Relaxed structures from a DFT study of the gas-phase protolysis TiCl4 + (CH3)2NNH2 → Ti(CH3N(CH3)NH)Cl3 + HCl

They can include metastable forms and fragments. Learned potentials proposed many of the starting structures.

A free molecule (2 C, 3 Cl, 7 H, 2 N and 1 Ti atoms, singlet), relaxed in ωB97X-D3(BJ):
15
pbc="F F F"
Ti -0.161 1.549 1.045
C -0.601 -1.507 0.226
H 0.145 -2.152 0.71
H -1.001 -2.019 -0.668
H -1.413 -1.307 0.934
N 0.033 -0.24 -0.156
C 1.13 -0.423 -1.114
H 1.557 0.555 -1.364
H 0.758 -0.916 -2.03
H 1.909 -1.047 -0.655
N -0.853 0.788 -0.47
H -1.459 0.711 -1.277
Cl -1.357 3.394 0.997
Cl -0.657 0.489 2.922
Cl 1.97 2.126 0.9

The reactants' complex (2 C, 4 Cl, 8 H, 2 N and 1 Ti atoms, singlet), relaxed in ωB97X-D3(BJ):
17
pbc="F F F"
Ti -0.218 -0.346 1.875
Cl -0.488 -0.805 4.007
Cl 1.937 0.11 2.031
Cl -1.627 1.355 1.846
Cl -0.872 -2.317 1.148
C -1.186 0.065 -1.159
H -1.931 0.741 -0.723
H -1.563 -0.964 -1.114
H -0.992 0.358 -2.203
N 0.073 0.151 -0.388
C 1.07 -0.724 -1.041
H 1.197 -0.409 -2.089
H 2.029 -0.643 -0.517
H 0.72 -1.762 -0.993
N 0.557 1.509 -0.568
H 1.408 1.574 -0.014
H -0.117 2.108 -0.097
